Relaxed point defects in TaSrOF5 (Pmmn)

Each is one defect in a periodic cell, named by the atoms that it adds and removes. Nearby atoms may have rearranged, and its site needn't be the most stable one. Unless it was free, the lattice is the bulk crystal's, which may come from another functional.

O in place of one F atom (F39O9Sr8Ta8, charge +2, atomic moments summing to 0.9 μB), loosely relaxed in r2SCAN:
64
Lattice="0 7.7707 6.6127 0 7.7707 -6.6127 -8.2559 0 6.6127" pbc="T T T"
F -1.935 6.822 -3.777
F -3.869 6.82 -2.389
F -0.095 6.84 -2.259
F -0.153 10.698 -2.323
Ta -2.008 6.832 -1.748
Ta -2.044 10.709 -1.743
O -2.054 4.884 -1.585
O -1.996 8.766 -1.613
F -3.246 6.922 -0.078
F -6.362 8.611 -0.067
F -0.912 2.867 -0.045
F -5.077 4.844 -0.019
F -0.936 6.788 -0.009
F -3.167 10.629 -0.019
F -0.861 10.748 -0.049
Sr -2.198 1.004 1.215
Sr -2.067 4.872 1.229
Sr -1.912 8.777 1.214
Sr -2.054 12.643 1.227
O -6.17 10.72 1.477
O -5.623 6.847 1.597
Ta -6.203 4.705 1.696
Ta -6.214 8.959 1.857
F -4.295 8.967 1.946
O -6.919 6.857 2.013
F -8.122 9.08 2.029
F -4.323 12.673 2.234
F -4.329 4.698 2.255
F -2.046 6.826 2.842
F -2.078 2.951 2.858
F -2.112 10.707 2.857
F -6.196 4.954 3.693
F -6.187 12.468 3.671
F -6.16 8.787 3.783
F -3.951 6.848 4.264
F -0.166 6.808 4.333
F -3.996 10.677 4.338
F -0.206 10.655 4.31
F -3.95 2.907 4.355
Ta -2.061 6.827 4.868
Ta -2.092 10.709 4.871
O -2.055 4.88 5.039
O -2.106 8.761 5.005
Sr -6.105 14.429 5.07
Sr -6.229 3.021 5.228
Sr -6.118 6.811 5.388
Sr -6.225 10.685 5.407
F -7.316 4.891 6.579
F -5.044 4.852 6.582
F -3.227 6.787 6.558
F -0.928 6.939 6.599
F -5.038 8.74 6.649
F -3.21 10.73 6.592
F -7.325 8.715 6.655
F -7.32 12.846 6.681
O -6.165 10.66 8.113
O -6.169 6.808 8.21
Ta -6.184 4.911 8.27
Ta -6.179 8.712 8.348
F -8.044 4.897 8.838
F -8.025 8.764 8.938
F -4.331 8.76 8.933
F -8.067 12.278 8.87
F -6.174 8.766 10.373

O in place of one F atom (F39O9Sr8Ta8, charge +3, atomic moments summing to 1.7 μB), loosely relaxed in r2SCAN:
64
Lattice="0 7.7707 6.6127 0 7.7707 -6.6127 -8.2559 0 6.6127" pbc="T T T"
F -1.827 6.806 -3.826
F -3.838 6.87 -2.672
F -0.203 10.526 -2.537
F -0.107 6.8 -2.152
Ta -2.053 6.804 -1.828
Ta -2.056 10.688 -1.818
O -2.128 4.857 -1.658
O -2.032 8.743 -1.61
F -3.499 6.841 -0.322
F -0.73 10.847 -0.219
F -6.159 8.712 -0.058
F -0.948 2.844 -0.045
F -1.173 6.753 0.017
F -3.05 10.651 -0.027
F -7.13 6.146 0.67
Sr -1.821 8.823 1.15
Sr -2.252 0.957 1.174
Sr -2.045 4.799 1.214
Sr -2.258 12.629 1.257
Ta -6.338 4.713 1.699
O -6.598 10.746 1.705
F -4.342 9.199 1.815
O -5.309 6.881 1.88
F -8.01 8.356 1.861
Ta -6.249 9.024 1.855
F -4.441 4.492 2.115
O -4.08 6.816 2.065
F -4.464 12.505 2.351
F -2.178 2.884 2.791
F -2.175 10.655 2.838
F -1.891 6.89 2.876
F -6.251 5.027 3.649
F -6.155 8.656 3.75
F -6.33 12.528 3.773
F -3.925 6.802 4.23
F -4.069 10.579 4.328
F -0.274 10.678 4.285
F -3.989 2.931 4.407
F -0.088 6.851 4.5
O -2.052 4.858 4.901
Ta -2.012 6.806 4.879
Ta -2.166 10.679 4.851
O -2.132 8.737 5.053
Sr -5.935 14.519 5.084
Sr -6.333 3.063 5.215
Sr -6.375 10.562 5.325
Sr -6.069 6.777 5.461
F -3.368 6.731 6.494
F -5.488 12.486 6.485
F -5.137 8.774 6.634
F -3.259 10.759 6.567
F -5.146 4.706 6.713
F -7.404 4.962 6.673
F -1.096 6.789 6.652
F -7.432 8.585 6.704
O -6.456 10.675 8.02
O -6.106 6.837 8.281
Ta -6.303 4.973 8.382
Ta -6.234 8.759 8.364
F -8.194 12.366 8.802
F -8.155 5.091 8.935
F -4.389 8.989 8.877
F -8.053 8.721 9.02
F -6.166 8.839 10.38

O in place of one F atom (F39O9Sr8Ta8, atomic moments summing to 0.9 μB), loosely relaxed in r2SCAN:
64
Lattice="0 7.7707 6.6127 0 7.7707 -6.6127 -8.2559 0 6.6127" pbc="T T T"
F -2.058 6.8 -3.727
F -0.164 2.918 -2.262
F -3.936 6.795 -2.268
F -0.183 6.801 -2.259
F -0.181 10.682 -2.256
Ta -2.058 6.8 -1.694
Ta -2.057 10.684 -1.694
O -2.069 8.742 -1.556
O -2.055 4.855 -1.541
F -0.916 2.919 0.008
F -5.047 4.837 -0.019
F -3.204 6.791 0.008
F -0.923 6.817 0.015
F -5.033 8.741 -0.021
F -3.206 10.693 0.008
F -0.924 10.666 0.016
F -0.916 14.565 0.007
Sr -1.981 0.971 1.269
Sr -2.076 4.85 1.26
Sr -2.082 8.742 1.265
Sr -2.076 12.633 1.26
O -6.174 6.804 1.538
O -6.174 10.679 1.537
Ta -6.202 4.85 1.684
Ta -6.171 8.741 1.689
F -4.319 4.856 2.253
F -8.046 8.742 2.266
F -4.293 8.742 2.262
F -4.319 12.626 2.253
F -2.056 2.912 2.887
F -2.04 6.786 2.876
F -2.038 10.697 2.877
F -6.201 4.843 3.717
F -6.17 8.742 3.714
F -6.201 12.639 3.717
F -3.935 2.918 4.344
F -3.92 6.781 4.33
F -0.165 6.794 4.349
F -3.919 10.703 4.329
Ta -2.045 6.799 4.905
Ta -2.045 10.685 4.905
O -2.037 8.742 5.03
O -2.055 4.857 5.072
Sr -6.174 2.909 5.341
Sr -6.177 6.759 5.288
Sr -6.174 10.724 5.29
Sr -6.175 14.574 5.34
F -7.269 8.741 6.515
F -7.321 0.97 6.593
F -7.328 4.86 6.585
F -5.048 4.878 6.593
F -3.197 6.85 6.61
O -5.181 8.74 6.566
F -3.198 10.634 6.61
F -7.327 12.622 6.584
O -6.235 6.785 8.222
O -6.233 10.698 8.219
Ta -6.202 4.861 8.297
Ta -6.189 8.741 8.298
F -8.087 8.743 8.808
F -4.273 8.741 8.763
F -8.084 4.794 8.856
F -8.083 12.687 8.855
F -6.136 8.743 10.334

O in place of one F atom (F79O17Sr16Ta16, charge -1), loosely relaxed in r2SCAN:
128
Lattice="-8.2559 7.7707 -6.6127 -8.2559 7.7707 6.6127 8.2559 7.7707 -6.6127" pbc="T T T"
F -2.087 14.562 -10.341
F 2.065 12.608 -9.501
F -3.948 10.683 -8.867
F -0.192 10.683 -8.873
F 4.319 10.684 -8.873
F -0.208 14.536 -8.88
F -3.957 14.568 -8.873
F -3.957 18.455 -8.873
Ta -2.072 10.684 -8.305
Ta -2.076 14.568 -8.312
O -2.069 16.512 -8.151
O -2.076 12.627 -8.146
Sr 2.064 10.692 -7.881
Sr -6.192 14.557 -7.874
Sr -6.194 18.47 -7.875
Sr -6.192 10.622 -7.797
F -7.348 8.744 -6.62
F -5.033 8.745 -6.617
F 0.923 8.743 -6.636
F 3.205 8.743 -6.636
F -3.199 10.701 -6.597
F -0.921 10.69 -6.601
F 5.049 10.69 -6.601
F -7.335 12.629 -6.633
F -5.05 12.629 -6.633
F 0.924 12.634 -6.633
F -3.211 14.572 -6.598
F -0.933 14.574 -6.601
F -7.334 16.513 -6.646
F -5.051 16.514 -6.647
F -3.21 18.453 -6.599
F -7.335 20.397 -6.633
Sr -2.07 8.741 -5.367
Sr 6.197 8.741 -5.367
Sr -2.067 12.629 -5.351
Sr -2.062 16.512 -5.352
O -6.19 6.773 -5.051
O 2.064 6.801 -5.086
O 2.064 10.686 -5.085
O -6.192 14.579 -5.094
O -6.192 18.448 -5.095
O -6.193 10.711 -5.047
Ta 2.064 8.743 -4.924
Ta -6.192 12.611 -4.922
Ta 2.064 12.637 -4.925
Ta -6.192 16.514 -4.931
Ta -6.191 20.417 -4.923
Ta -6.191 8.742 -4.722
F -8.165 8.732 -4.381
F -4.219 8.736 -4.377
F 0.184 8.743 -4.36
F 3.944 8.743 -4.359
F 0.18 12.628 -4.363
F -8.078 12.655 -4.356
F -4.305 12.654 -4.357
F -8.077 16.514 -4.365
F -4.306 16.514 -4.365
F -8.078 20.372 -4.356
F -2.041 6.791 -3.728
F -10.344 10.691 -3.729
F -2.043 10.691 -3.729
F -10.328 14.571 -3.726
F -2.056 14.571 -3.725
F -10.328 18.454 -3.725
F 2.064 4.838 -2.898
O -6.192 8.744 -2.899
F 2.064 8.743 -2.894
F -6.192 12.65 -2.888
F 2.064 12.649 -2.898
F -6.192 16.514 -2.895
F -0.18 2.911 -2.254
F -3.92 6.763 -2.268
F -0.172 6.799 -2.26
F -8.465 10.715 -2.27
F -3.922 10.718 -2.267
F -0.174 10.685 -2.261
F -12.204 14.572 -2.255
F -8.448 14.571 -2.261
F -3.936 14.571 -2.26
F -0.18 14.572 -2.255
Ta -2.056 2.914 -1.692
Ta -2.053 6.797 -1.699
Ta -10.332 10.685 -1.7
Ta -2.054 10.685 -1.7
Ta -10.328 14.569 -1.693
Ta -2.056 14.569 -1.692
O -2.051 4.856 -1.533
O -2.061 8.741 -1.538
O -10.331 12.626 -1.535
O -2.053 12.627 -1.534
O -10.323 16.512 -1.531
O -2.062 16.512 -1.53
Sr -6.192 6.847 -1.325
Sr -6.194 10.64 -1.325
Sr -6.192 14.566 -1.268
Sr -14.448 14.635 -1.184
F -0.929 2.93 0.016
F -5.053 4.863 -0.02
F -3.196 6.802 0.012
F -0.918 6.802 0.014
F -7.337 8.743 0.002
F -5.047 8.743 0.002
F -9.187 10.681 0.01
F -3.196 10.681 0.012
F -0.918 10.682 0.014
F -13.306 12.625 -0.022
F -7.332 12.623 -0.02
F -5.053 12.623 -0.02
F -11.455 14.552 0.015
F -9.178 14.564 0.012
F -3.206 14.564 0.012
F -0.928 14.554 0.015
Sr -2.06 4.858 1.261
Sr -2.065 8.742 1.261
Sr -10.323 12.625 1.261
Sr -2.059 12.625 1.262
O -6.192 6.803 1.536
O -6.192 10.684 1.536
Ta -6.192 8.744 1.699
Ta -6.192 12.62 1.687
F -4.308 4.857 2.249
F -8.075 12.629 2.25
F -4.308 12.629 2.249
F -8.076 8.743 2.266
F -4.307 8.744 2.266
F -12.561 12.599 2.255
F -10.312 10.683 2.887
F -6.192 8.743 3.722

O in place of one F atom (F79O17Sr16Ta16, charge +1), relaxed in r2SCAN:
128
Lattice="-8.2559 7.7707 -6.6127 -8.2559 7.7707 6.6127 8.2559 7.7707 -6.6127" pbc="T T T"
F -2.018 14.648 -10.342
F 2.073 12.637 -9.502
F -3.946 10.677 -8.862
F -0.184 10.702 -8.906
F 4.283 10.689 -8.893
F -3.927 14.575 -8.885
F -3.927 18.45 -8.884
F -0.166 14.528 -8.844
Ta -2.059 10.686 -8.323
Ta -2.059 14.569 -8.299
O -2.07 12.627 -8.158
O -2.03 16.512 -8.127
Sr -6.221 10.728 -7.929
Sr 2.044 10.679 -7.865
Sr -6.189 14.581 -7.863
Sr -6.189 18.447 -7.863
F -4.964 8.743 -6.779
F 0.909 8.742 -6.571
F 3.205 8.743 -6.593
F -3.168 10.664 -6.59
F -0.887 10.711 -6.626
F 5.01 10.702 -6.613
F -7.334 12.617 -6.619
F -5.052 12.623 -6.625
F 0.921 12.62 -6.601
F -3.209 14.571 -6.601
F -0.927 14.556 -6.585
F -7.348 16.513 -6.601
F -5.066 16.514 -6.607
F -3.208 18.453 -6.6
F -7.334 20.41 -6.619
F -7.351 8.743 -6.45
Sr -1.873 8.742 -5.401
Sr 6.054 8.742 -5.424
Sr -2.055 12.619 -5.345
Sr -2.065 16.512 -5.35
O -6.14 6.833 -5.115
O 2.068 6.807 -5.055
Ta -5.917 8.743 -5.062
O -6.14 10.652 -5.115
O 2.066 10.679 -5.055
O -6.202 14.561 -5.061
O -6.202 18.467 -5.061
Ta 2.077 8.743 -4.874
Ta -6.185 12.633 -4.915
Ta 2.066 12.619 -4.896
Ta -6.203 16.514 -4.9
Ta -6.185 20.395 -4.915
F -4.128 8.742 -4.389
F -8.058 12.559 -4.351
F -4.309 12.607 -4.353
F -8.058 20.466 -4.351
F 0.22 8.742 -4.264
F 3.95 8.743 -4.308
F 0.19 12.626 -4.326
F -8.08 16.514 -4.335
F -4.324 16.514 -4.347
F -2.061 6.811 -3.719
F -7.667 8.743 -3.703
F -10.274 10.606 -3.728
F -2.061 10.671 -3.719
F -10.335 14.569 -3.735
F -2.08 14.569 -3.731
F -10.335 18.455 -3.736
O -6.346 8.743 -3.032
F 2.07 4.881 -2.867
F -6.183 12.62 -2.889
F 2.069 12.606 -2.867
F -6.197 16.514 -2.875
F 2.095 8.743 -2.845
F -0.213 2.898 -2.255
F -3.967 6.864 -2.273
F -3.967 10.62 -2.273
F -8.44 14.551 -2.292
F -3.973 14.565 -2.28
F -0.213 14.585 -2.256
F -0.194 6.803 -2.235
F -8.422 10.726 -2.23
F -0.194 10.681 -2.236
F -12.202 14.577 -2.249
Ta -2.099 2.918 -1.71
Ta -2.078 6.804 -1.693
Ta -10.315 10.684 -1.686
Ta -2.077 10.679 -1.693
Ta -10.315 14.568 -1.709
Ta -2.099 14.565 -1.711
O -2.087 4.855 -1.542
O -2.064 8.741 -1.504
O -10.327 12.627 -1.544
O -2.087 12.628 -1.541
O -10.286 16.512 -1.538
O -2.113 16.512 -1.531
Sr -14.477 14.529 -1.316
Sr -6.211 14.577 -1.252
Sr -6.189 6.749 -1.197
Sr -6.189 10.736 -1.197
F -0.963 2.884 0.019
F -5.057 4.843 0.004
F -3.231 6.783 0.002
F -0.949 6.785 0.028
F -7.34 8.742 -0.01
F -5.07 8.743 -0.024
F -9.182 10.698 0.028
F -3.23 10.699 0.002
F -0.948 10.698 0.028
F -13.308 12.633 -0.012
F -7.335 12.636 0.012
F -5.056 12.642 0.004
F -9.143 14.543 -0.013
F -11.424 14.59 0.024
F -3.246 14.552 -0.001
F -0.963 14.6 0.019
Sr -2.066 4.847 1.271
Sr -2.072 8.741 1.261
Sr -10.31 12.634 1.268
Sr -2.065 12.636 1.27
O -6.193 6.795 1.548
O -6.193 10.691 1.548
Ta -6.201 8.743 1.7
Ta -6.189 12.638 1.716
F -4.311 4.851 2.278
F -8.074 8.743 2.269
F -4.326 8.742 2.258
F -12.565 12.649 2.26
F -8.065 12.63 2.287
F -4.31 12.634 2.277
F -10.336 10.684 2.882
F -6.203 8.743 3.738
